Relaxed structures from a DFT study of an O vacancy near the interface of SiO2 on Si3N4

They can include metastable forms and reference structures, such as a clean host or a free molecule. Learned potentials proposed many of the starting structures, and made any amorphous part.

A periodic cell (H11N81O74Si97, charge -2), relaxed in r2SCAN:
263
Lattice="11.3 0 0 0 11.3 0 0.0291 0.0511 25.4063" pbc="T T T"
O 6.299 10.138 0.146
Si 9.565 2.901 0.158
N 1.762 6.489 0.321
Si 6.857 8.616 0.262
Si 3.204 9.77 0.283
N 10.7 7.901 0.442
O 10.305 10.657 0.363
O 8.828 6.046 0.589
O 11.064 3.252 0.721
N 4.175 8.416 0.814
N 1.649 9.307 0.821
Si 0.942 2.109 0.89
O 4.873 6.002 0.916
N 3.769 11.181 1.059
Si 3.352 3.786 1.289
Si 5.951 4.856 1.26
Si 5.515 10.965 1.261
N 8.419 2.951 1.391
N 6.226 1.122 1.54
O 2.392 2.508 1.536
Si 9.978 6.726 1.5
N 4.949 3.542 1.804
Si 1.494 6.16 1.939
N 6.617 7.971 1.86
N 11.159 5.594 2.03
Si 10.375 11.142 1.95
N 0.364 1.063 2.126
Si 7.806 1.467 2.122
N 2.633 4.946 2.308
N 8.863 0.284 2.442
Si 5.025 8.467 2.374
N 7.049 5.263 2.535
Si 1.284 9.228 2.522
Si 5.502 2.174 2.703
Si 8.009 3.841 2.809
N 11.007 9.801 2.839
N 5.196 10.107 2.787
Si 3.742 11.062 2.845
Si 7.377 6.93 2.997
N 9.122 7.158 2.996
N 1.488 7.578 3.052
H 10.294 9.143 3.126
N 7.031 2.54 3.415
Si 10.937 4.671 3.456
H 3.582 6.984 3.483
N 2.353 10.243 3.454
N 4.261 1.295 3.609
N 0.83 3.486 3.748
N 9.456 3.922 3.741
N 4.394 7.541 3.701
H 9.639 1.192 3.793
Si 0.584 1.765 3.769
Si 2.338 4.28 3.842
N 10.387 1.368 4.494
Si 9.642 6.735 4.611
N 6.811 7.382 4.629
N 2.417 5.715 4.715
N 11.157 6.041 4.672
Si 1.332 6.962 4.699
N 1.879 1.187 4.843
N 3.385 3.551 4.988
Si 1.846 10.759 5.04
Si 3.46 1.884 5.061
H 7.398 2.459 5.188
N 8.452 5.562 5.226
Si 5.221 7.237 5.169
Si 9.03 3.995 5.445
N 0.308 10.407 5.675
Si 10.271 0.338 5.781
Si 3.283 5.01 5.945
N 9.244 7.797 5.917
N 8.03 2.719 5.965
N 4.839 5.692 6.035
Si 7.766 6.855 5.976
N 1.833 7.73 6.205
N 3.044 10.176 6.191
H 10.929 4.88 6.323
N 8.913 10.703 6.296
H 5.537 10.711 6.372
N 10.226 4.208 6.616
N 5.038 8.311 6.566
N 4.132 1.555 6.652
Si 3.323 8.561 6.782
Si 9.276 9.112 6.929
Si 4.26 11.153 6.921
N 10.739 0.87 7.316
N 2.243 5.187 7.36
Si 5.761 5.291 7.443
N 6.964 6.581 7.445
Si 0.356 10.652 7.368
Si 7.448 2.508 7.544
N 6.039 3.563 7.654
Si 1.803 6.815 7.725
Si 7.965 10.926 7.747
N 7.667 9.195 7.776
N 6.775 0.887 7.909
Si 6.295 8.17 7.864
N 10.75 9.319 7.981
Si 4.651 2.556 8.053
N 1.625 0.213 8.155
Si 10.251 3.788 8.229
N 0.582 3.156 8.313
N 3.139 7.711 8.316
Si 0.524 1.494 8.429
N 8.906 2.732 8.522
Si 1.947 4.079 8.624
N 4.209 10.848 8.66
N 3.253 3.1 8.862
N 4.859 5.555 8.856
N 0.573 6.974 8.948
Si 5.646 0.376 9.214
N 8.851 11.204 9.198
Si 0.243 8.63 9.313
Si 4.265 7.037 9.438
Si 2.601 10.974 9.429
N 5.58 8.172 9.474
Si 9.39 1.491 9.617
N 10.219 4.866 9.57
H 5.222 4.993 9.617
N 5.082 1.864 9.682
N 1.707 9.557 9.882
N 11.078 1.269 9.999
H 9.334 4.929 10.05
N 1.704 4.844 10.163
Si 0.24 5.751 10.197
N 6.44 10.67 10.306
Si 3.565 2.31 10.392
N 2.42 1.003 10.669
Si 8.028 11.198 10.684
Si 5.843 9.158 10.849
N 10.915 8.707 10.909
N 8.43 1.593 11.024
N 3.854 6.508 11.036
H 8.804 7.08 11.039
Si 2.925 5.032 11.346
Si 0.657 0.863 11.396
Si 1.194 9.219 11.48
N 3.713 3.502 11.668
N 11.161 6.257 11.837
Si 9.984 7.559 11.773
O 7.024 8.733 11.921
N 4.45 9.194 11.928
N 8.698 10.736 12.219
Si 3.771 7.642 12.325
N 0.987 10.681 12.3
N 2.039 8 12.398
Si 9.094 1.139 12.516
N 10.779 1.56 12.64
O 2.224 5.401 12.78
O 5.695 4.756 12.867
Si 1.15 6.608 12.937
Si 7.439 9.917 13.001
N 6.098 11.05 13.048
Si 4.624 3.542 13.174
N 9.635 8.18 13.327
Si 4.609 10.251 13.34
O 5.514 2.251 13.502
H 10.203 8.998 13.522
O 3.279 11.164 13.572
O 8.1 1.576 13.746
N 4.695 7.041 13.735
Si 1.719 10.74 13.839
Si 6.058 5.959 13.893
O 7.502 6.756 13.893
Si 6.542 1.125 13.971
O 1.368 2.895 14.01
Si 0.15 1.851 14.168
O 3.714 3.719 14.531
O 0.838 6.883 14.513
Si 8.448 7.947 14.539
N 7.585 9.438 14.649
O 0.853 0.479 14.692
O 1.606 9.385 14.669
N 4.86 9.523 14.905
Si 4.555 7.884 15.245
O 10.415 2.322 15.298
Si 2.343 3.243 15.28
O 6.231 5.133 15.289
O 6.382 0.522 15.484
Si 1.574 7.989 15.469
Si 6.298 10.173 15.637
O 3.09 7.557 15.815
O 9.159 7.778 15.971
O 1.594 4.404 16.128
O 2.487 1.874 16.195
O 5.681 7.356 16.312
O 10.527 5.719 16.675
Si 6.387 5.921 16.698
Si 10.433 2.113 16.917
O 0.885 8.231 16.892
Si 9.386 6.73 17.193
O 6.192 9.904 17.229
Si 1.791 0.885 17.346
O 0.182 0.96 17.303
O 8.95 1.698 17.328
Si 0.446 4.79 17.254
O 7.893 6.058 17.281
O 2.05 10.561 17.394
O 10.95 3.432 17.652
O 5.551 5.075 17.745
Si 1.36 9.242 18.097
O 4.768 2.718 18.36
O 1.132 5.488 18.491
O 9.805 7.416 18.607
Si 5.945 10.692 18.637
O 7.014 0.575 18.656
O 2.384 1.496 18.713
Si 8.064 1.773 18.671
O 7.314 3.203 18.661
O 4.517 0.114 18.835
Si 5.84 3.862 18.765
O 11.241 9.611 18.807
O 2.397 8.512 19.116
Si 3.927 1.594 19.174
Si 10.105 8.714 19.558
O 8.648 9.395 19.752
O 8.999 1.509 19.947
O 6.125 9.653 19.873
O 2.22 4.011 20.22
O 5.739 4.542 20.208
Si 0.859 5.09 20.166
O 4.091 6.651 20.24
Si 2.73 7.544 20.419
O 4.001 2.076 20.708
O 1.53 6.559 20.766
Si 7.438 9.595 20.829
Si 4.876 5.543 21.14
O 10.659 8.615 21.091
Si 3.102 3.3 21.337
Si 8.88 0.8 21.415
O 7.635 11.049 21.521
O 10.224 11.218 21.584
O 3.041 8.534 21.697
O 3.984 4.505 22.017
O 7.354 8.455 21.98
O 5.87 6.318 22.125
Si 10.882 9.862 22.137
Si 9.549 3.499 22.231
O 1.153 10.225 22.318
O 8.721 2.005 22.447
O 2.299 2.539 22.495
O 10.988 2.911 22.861
Si 2.251 9.201 22.923
Si 6.864 7.242 22.96
O 8.119 6.31 23.444
Si 1.145 3.044 23.479
O 10.199 9.428 23.531
O 1.388 4.688 23.7
O 1.325 8.138 23.752
O 3.666 6.559 24.014
O 3.242 9.857 24.043
O 9.177 4.077 24.414
N 6.113 7.73 24.434
Si 2.5 5.513 24.539
O 1.295 1.959 24.718
Si 8.2 5.341 24.733
H 9.589 1.638 24.931
Si 9.917 9.301 25.109
O 3.328 4.26 25.158
O 6.768 4.765 25.231
Si 4.663 7.181 25.163
Si 1.053 8.011 25.34
O 8.408 8.837 25.273

A periodic cell (H11N81O74Si97, charge -1, net moment 1 μB), relaxed in r2SCAN:
263
Lattice="11.3 0 0 0 11.3 0 0.0291 0.0511 25.4063" pbc="T T T"
Si 9.576 2.868 0.141
O 6.306 10.129 0.14
N 1.764 6.48 0.319
Si 6.86 8.607 0.258
Si 3.211 9.765 0.291
N 10.703 7.887 0.432
O 10.306 10.644 0.363
O 8.882 5.979 0.542
O 11.082 3.238 0.667
N 4.179 8.404 0.807
N 1.654 9.3 0.82
Si 0.954 2.091 0.919
O 4.884 5.98 0.892
N 3.776 11.174 1.061
Si 5.964 4.838 1.247
Si 3.361 3.779 1.302
Si 5.523 10.956 1.259
N 8.435 2.946 1.369
N 6.233 1.116 1.53
Si 9.988 6.699 1.486
O 2.397 2.505 1.563
N 4.96 3.531 1.798
N 6.62 7.956 1.849
Si 1.503 6.154 1.944
N 11.172 5.577 2.024
Si 10.375 11.13 1.955
N 0.358 1.059 2.139
Si 7.812 1.46 2.11
N 2.647 4.946 2.311
N 8.863 0.275 2.433
Si 5.031 8.456 2.374
N 7.066 5.254 2.508
Si 1.292 9.223 2.527
Si 5.513 2.164 2.7
Si 8.026 3.834 2.796
N 11.011 9.79 2.836
N 5.206 10.096 2.782
Si 3.752 11.055 2.851
Si 7.38 6.918 2.99
N 9.125 7.141 2.972
N 1.494 7.572 3.049
H 10.301 9.129 3.124
N 7.047 2.536 3.396
Si 10.946 4.668 3.461
H 3.58 6.983 3.482
N 2.36 10.239 3.455
N 4.274 1.288 3.611
N 0.837 3.482 3.747
N 9.464 3.914 3.735
N 4.397 7.533 3.696
H 9.641 1.204 3.8
Si 0.587 1.763 3.785
Si 2.345 4.276 3.846
N 10.388 1.37 4.501
Si 9.643 6.734 4.598
N 6.812 7.375 4.617
N 2.418 5.711 4.717
N 11.159 6.041 4.664
Si 1.336 6.959 4.702
N 1.887 1.184 4.843
N 3.393 3.548 4.988
Si 1.851 10.756 5.044
Si 3.469 1.882 5.065
H 7.397 2.455 5.188
N 8.453 5.561 5.207
Si 5.223 7.232 5.167
Si 9.03 3.994 5.441
N 0.312 10.408 5.675
Si 10.271 0.335 5.785
Si 3.287 5.008 5.949
N 9.245 7.798 5.901
N 8.028 2.719 5.961
N 4.843 5.689 6.034
Si 7.769 6.851 5.967
N 1.837 7.729 6.204
N 3.049 10.175 6.192
H 10.919 4.894 6.325
N 8.913 10.7 6.294
H 5.541 10.708 6.378
N 10.22 4.217 6.614
N 5.043 8.307 6.561
N 4.137 1.553 6.655
Si 3.328 8.559 6.781
Si 9.279 9.109 6.924
Si 4.264 11.152 6.926
N 10.741 0.868 7.318
N 2.248 5.188 7.362
Si 5.765 5.289 7.443
N 6.97 6.578 7.438
Si 0.359 10.651 7.369
Si 7.449 2.507 7.544
N 6.041 3.562 7.655
Si 1.807 6.816 7.726
Si 7.968 10.924 7.748
N 7.672 9.192 7.774
N 6.778 0.885 7.911
Si 6.302 8.167 7.862
N 10.753 9.315 7.977
Si 4.654 2.557 8.056
N 1.627 0.213 8.157
Si 10.25 3.791 8.227
N 0.583 3.158 8.307
N 3.143 7.714 8.316
Si 0.526 1.496 8.426
N 8.908 2.732 8.518
Si 1.948 4.079 8.624
N 4.211 10.849 8.665
N 3.254 3.101 8.864
N 4.864 5.558 8.857
N 0.577 6.974 8.95
Si 5.649 0.378 9.217
N 8.857 11.202 9.197
Si 0.244 8.629 9.312
Si 4.268 7.039 9.437
Si 2.603 10.975 9.431
N 5.585 8.172 9.473
Si 9.391 1.493 9.612
N 10.219 4.867 9.57
H 5.231 4.998 9.618
N 5.085 1.866 9.687
N 1.708 9.559 9.886
N 11.079 1.276 9.997
H 9.332 4.93 10.049
N 1.703 4.843 10.165
Si 0.239 5.75 10.196
N 6.444 10.672 10.31
Si 3.567 2.312 10.394
N 2.42 1.006 10.674
Si 8.032 11.2 10.681
Si 5.845 9.16 10.847
N 10.914 8.709 10.908
N 8.429 1.596 11.019
N 3.851 6.515 11.037
H 8.8 7.08 11.045
Si 2.925 5.037 11.344
Si 0.659 0.869 11.391
Si 1.188 9.224 11.481
N 3.714 3.507 11.672
N 11.161 6.26 11.838
Si 9.983 7.561 11.772
O 7.02 8.739 11.93
N 4.45 9.201 11.93
N 8.698 10.744 12.223
Si 3.768 7.65 12.324
N 0.974 10.688 12.302
N 2.037 8.012 12.412
Si 9.09 1.148 12.512
N 10.775 1.572 12.639
O 2.227 5.409 12.782
O 5.698 4.766 12.872
Si 1.149 6.613 12.935
Si 7.434 9.931 12.999
N 6.094 11.063 13.054
Si 4.623 3.554 13.173
N 9.643 8.187 13.329
Si 4.606 10.261 13.338
O 5.505 2.264 13.524
H 10.196 9.021 13.504
O 3.27 11.163 13.578
O 8.098 1.589 13.745
N 4.695 7.052 13.74
Si 1.708 10.749 13.836
Si 6.059 5.972 13.892
O 7.506 6.766 13.906
Si 6.541 1.138 13.974
O 1.347 2.93 14.022
Si 0.142 1.867 14.161
O 3.708 3.743 14.535
O 0.84 6.878 14.519
Si 8.453 7.965 14.534
O 0.859 0.504 14.693
O 1.574 9.403 14.685
N 7.588 9.451 14.651
N 4.86 9.538 14.911
Si 4.553 7.9 15.243
O 10.411 2.337 15.304
Si 2.344 3.253 15.272
O 6.231 5.149 15.295
O 6.387 0.535 15.492
Si 1.569 7.998 15.46
Si 6.302 10.186 15.635
O 3.086 7.577 15.817
O 9.163 7.8 15.975
O 2.496 1.885 16.187
O 1.589 4.397 16.166
O 5.67 7.375 16.326
O 10.518 5.736 16.694
Si 6.383 5.944 16.695
Si 10.414 2.098 16.911
O 0.885 8.222 16.897
Si 0.398 4.761 17.226
Si 9.371 6.761 17.196
O 6.207 9.919 17.234
Si 1.794 0.896 17.326
O 0.186 0.973 17.305
O 8.94 1.665 17.332
O 7.886 6.083 17.295
O 2.051 10.572 17.396
O 10.9 3.429 17.674
O 5.552 5.093 17.748
Si 1.338 9.261 18.08
O 4.777 2.732 18.351
O 1.071 5.436 18.515
O 9.812 7.425 18.621
Si 5.945 10.697 18.639
O 6.994 0.597 18.694
O 2.386 1.524 18.692
Si 8.063 1.775 18.677
O 7.331 3.217 18.652
Si 5.858 3.873 18.748
O 4.508 0.116 18.828
O 11.221 9.642 18.783
Si 3.931 1.599 19.143
O 2.351 8.516 19.127
Si 10.094 8.748 19.551
O 8.64 9.422 19.756
O 6.118 9.67 19.888
O 9.002 1.531 19.955
Si 0.997 5.165 20.131
O 5.744 4.55 20.197
O 4.058 6.648 20.202
O 2.013 3.908 20.369
Si 2.744 7.591 20.421
O 3.98 2.104 20.675
O 1.54 6.563 20.782
Si 7.434 9.616 20.843
Si 4.882 5.563 21.109
O 10.674 8.636 21.073
Si 8.885 0.821 21.422
Si 3.094 3.263 21.391
O 7.64 11.072 21.535
O 10.227 11.236 21.594
O 3.039 8.537 21.709
O 3.937 4.539 21.946
O 7.364 8.461 21.98
O 5.85 6.352 22.094
Si 10.885 9.875 22.142
Si 9.63 3.482 22.328
O 1.159 10.232 22.316
O 8.738 2.037 22.454
O 2.395 2.489 22.59
O 11.07 2.84 22.874
Si 2.249 9.214 22.943
Si 6.863 7.244 22.954
O 8.104 6.269 23.406
Si 1.208 2.993 23.545
O 10.201 9.424 23.526
O 1.412 4.657 23.686
O 1.329 8.137 23.75
O 3.669 6.538 24.007
O 3.25 9.862 24.046
O 9.173 4.017 24.328
N 6.116 7.72 24.424
Si 2.505 5.5 24.552
Si 8.205 5.306 24.702
O 1.339 1.897 24.759
H 9.596 1.604 24.92
Si 9.918 9.288 25.11
O 3.32 4.237 25.163
O 6.78 4.735 25.21
Si 4.666 7.17 25.158
Si 1.057 8.005 25.344
O 8.41 8.807 25.252

A periodic cell (H11N81O74Si97, charge +2), relaxed in r2SCAN:
263
Lattice="11.3 0 0 0 11.3 0 0.0291 0.0511 25.4063" pbc="T T T"
O 6.258 10.159 0.142
Si 6.801 8.627 0.234
N 1.712 6.455 0.335
Si 3.154 9.759 0.335
O 10.358 10.589 0.302
O 8.842 5.965 0.408
N 10.652 7.851 0.409
N 4.121 8.4 0.828
O 11.11 2.996 0.892
O 4.828 5.978 0.897
N 1.599 9.28 0.86
Si 1.152 1.973 0.993
Si 9.654 2.361 0.983
N 3.718 11.172 1.1
Si 5.95 4.866 1.235
N 8.267 3.166 1.342
Si 3.388 3.82 1.331
Si 5.454 10.934 1.281
Si 9.926 6.632 1.428
N 6.198 1.083 1.599
O 2.532 2.478 1.624
N 9.217 0.916 1.841
N 4.979 3.544 1.813
N 6.58 7.98 1.824
Si 10.563 11.108 1.865
N 11.107 5.5 1.994
Si 1.435 6.123 1.962
Si 7.689 1.637 2.087
N 0.606 0.881 2.156
N 2.595 4.928 2.325
Si 4.983 8.435 2.389
N 7.008 5.32 2.515
Si 1.25 9.186 2.573
Si 5.438 2.168 2.759
N 10.92 9.764 2.833
N 5.169 10.078 2.797
Si 7.95 3.947 2.89
N 9.099 7.138 2.915
Si 3.709 11.024 2.901
Si 7.345 6.975 2.989
H 10.206 9.059 2.984
N 1.416 7.536 3.063
N 7.006 2.564 3.426
Si 10.925 4.622 3.475
H 3.588 6.901 3.489
N 2.331 10.179 3.497
N 4.253 1.258 3.645
N 0.817 3.413 3.736
N 4.372 7.5 3.7
Si 0.663 1.684 3.828
N 9.442 3.837 3.757
Si 2.321 4.237 3.868
H 9.695 1.894 4.168
N 10.419 1.238 4.42
N 11.125 5.993 4.636
Si 9.623 6.728 4.552
N 6.798 7.421 4.605
N 2.39 5.673 4.724
Si 1.312 6.921 4.735
N 1.914 1.128 4.885
N 3.383 3.518 4.993
Si 3.475 1.857 5.123
N 8.393 5.556 5.106
Si 1.86 10.699 5.103
H 7.403 2.441 5.245
Si 5.212 7.22 5.18
Si 9 4.034 5.501
N 0.298 10.384 5.669
Si 10.26 0.289 5.786
Si 7.759 6.853 5.941
N 9.252 7.766 5.87
N 8.069 2.693 5.98
Si 3.283 4.991 5.963
N 4.847 5.661 6.012
N 1.822 7.698 6.215
N 3.059 10.135 6.218
N 8.904 10.661 6.279
H 10.787 5.066 6.437
H 5.549 10.671 6.373
N 5.04 8.277 6.57
N 4.16 1.519 6.668
N 10.125 4.347 6.702
Si 3.328 8.52 6.808
Si 9.285 9.072 6.924
Si 4.283 11.115 6.947
N 10.73 0.848 7.305
N 2.252 5.163 7.365
Si 5.772 5.261 7.434
N 6.979 6.548 7.407
Si 0.345 10.63 7.384
Si 7.462 2.476 7.575
N 6.054 3.534 7.634
Si 1.801 6.784 7.751
N 7.685 9.151 7.764
Si 7.974 10.89 7.757
N 6.787 0.856 7.909
Si 6.312 8.133 7.871
N 10.754 9.277 7.968
N 1.622 0.197 8.146
Si 4.667 2.536 8.069
N 0.567 3.151 8.27
Si 10.236 3.792 8.282
N 3.142 7.679 8.327
Si 0.521 1.486 8.418
N 8.916 2.705 8.532
Si 1.946 4.051 8.627
N 4.217 10.825 8.674
N 3.251 3.066 8.85
N 4.875 5.531 8.845
N 0.566 6.939 8.958
Si 5.659 0.353 9.229
N 8.875 11.172 9.191
Si 0.244 8.6 9.322
Si 4.281 7.008 9.444
Si 2.6 10.958 9.43
N 5.597 8.141 9.47
Si 9.402 1.463 9.624
N 10.219 4.835 9.636
H 5.247 4.971 9.606
N 5.098 1.847 9.683
N 1.706 9.54 9.878
N 11.092 1.264 9.994
N 1.715 4.814 10.168
H 9.364 4.84 10.173
Si 0.251 5.721 10.227
N 6.464 10.638 10.301
Si 3.576 2.292 10.39
N 2.427 0.988 10.666
Si 8.052 11.164 10.681
Si 5.863 9.129 10.849
N 10.926 8.687 10.915
N 8.44 1.561 11.023
N 3.866 6.494 11.038
H 8.819 7.046 11.059
Si 2.941 5.017 11.348
Si 0.676 0.854 11.392
Si 1.202 9.206 11.485
N 3.75 3.497 11.647
Si 10 7.535 11.781
N 11.185 6.24 11.861
O 7.042 8.704 11.923
N 4.468 9.185 11.923
N 8.731 10.706 12.212
Si 3.787 7.635 12.324
N 0.996 10.673 12.305
N 2.058 7.997 12.414
Si 9.119 1.112 12.51
N 10.795 1.552 12.643
O 5.756 4.764 12.845
O 2.25 5.388 12.788
Si 1.177 6.597 12.946
Si 7.467 9.897 12.987
N 6.132 11.035 13.047
Si 4.696 3.538 13.118
N 9.676 8.17 13.334
Si 4.629 10.255 13.323
O 5.58 2.248 13.45
H 10.213 9.018 13.492
O 3.3 11.171 13.566
N 4.722 7.037 13.739
O 8.152 1.55 13.758
Si 1.74 10.75 13.834
Si 6.586 1.121 13.949
Si 6.089 5.958 13.884
O 7.539 6.744 13.933
O 1.415 2.869 13.95
Si 0.174 1.855 14.158
O 3.789 3.707 14.484
O 0.886 6.874 14.536
Si 8.489 7.95 14.535
N 7.626 9.434 14.643
O 0.877 0.489 14.711
O 1.641 9.405 14.691
N 4.885 9.536 14.899
Si 2.411 3.238 15.178
Si 4.596 7.898 15.233
O 10.498 2.401 15.333
O 6.233 5.131 15.299
O 6.412 0.538 15.474
Si 1.629 7.998 15.453
Si 6.338 10.185 15.589
O 3.138 7.575 15.849
O 1.667 4.433 16.008
O 9.222 7.781 15.972
O 2.524 1.921 16.18
O 5.743 7.395 16.306
Si 6.441 5.961 16.665
O 10.662 5.779 16.786
Si 10.511 2.191 16.942
O 0.926 8.235 16.894
Si 0.583 4.794 17.146
Si 9.428 6.749 17.186
O 6.28 9.928 17.196
Si 1.812 0.937 17.297
O 0.205 0.994 17.328
O 7.961 6.029 17.258
O 9.035 1.865 17.447
O 2.068 10.613 17.371
O 11.137 3.479 17.703
O 5.585 5.2 17.783
Si 1.29 9.344 18.017
O 1.507 5.448 18.331
O 4.712 2.847 18.364
O 9.815 7.427 18.629
Si 6.003 10.74 18.556
O 4.579 0.19 18.713
O 7.098 0.605 18.678
O 2.398 1.541 18.691
Si 8.077 1.862 18.725
O 7.283 3.268 18.72
Si 5.831 3.946 18.739
O 11.167 9.697 18.716
Si 3.949 1.621 19.096
O 2.284 8.65 19.169
Si 10.077 8.775 19.501
Si 1.966 5.419 19.834
O 8.623 9.432 19.752
O 6.081 9.695 19.812
O 8.911 1.699 20.106
O 5.657 4.608 20.21
O 3.528 6.304 20.186
O 2.126 3.948 20.39
Si 2.47 7.744 20.465
O 1.257 6.645 20.637
O 4.016 2.038 20.674
Si 7.374 9.616 20.777
O 10.703 8.692 21.017
Si 4.758 5.499 21.165
Si 8.809 0.786 21.427
Si 3.14 3.157 21.42
O 7.57 11.06 21.495
O 10.187 11.275 21.619
O 2.972 8.502 21.77
O 7.267 8.494 21.938
O 5.55 6.597 21.97
O 3.965 4.414 22.07
Si 10.849 9.89 22.119
O 1.122 10.256 22.342
O 2.28 2.407 22.517
O 8.565 1.825 22.665
Si 6.692 7.316 22.893
O 11.024 2.747 23.016
Si 2.192 9.247 23.007
O 7.877 6.272 23.283
Si 9.529 2.723 23.535
O 10.141 9.393 23.476
Si 1.231 2.965 23.584
O 1.391 4.612 23.692
O 1.283 8.149 23.781
O 9.004 4.126 23.991
O 3.608 6.525 24.017
O 3.202 9.887 24.087
N 6.018 7.764 24.403
Si 8.092 5.324 24.59
Si 2.464 5.483 24.581
O 1.421 1.904 24.805
H 9.555 1.851 24.854
Si 9.886 9.235 25.06
O 3.282 4.216 25.179
O 6.69 4.764 25.164
Si 4.6 7.177 25.171
O 8.357 8.849 25.241
Si 1.015 7.988 25.374
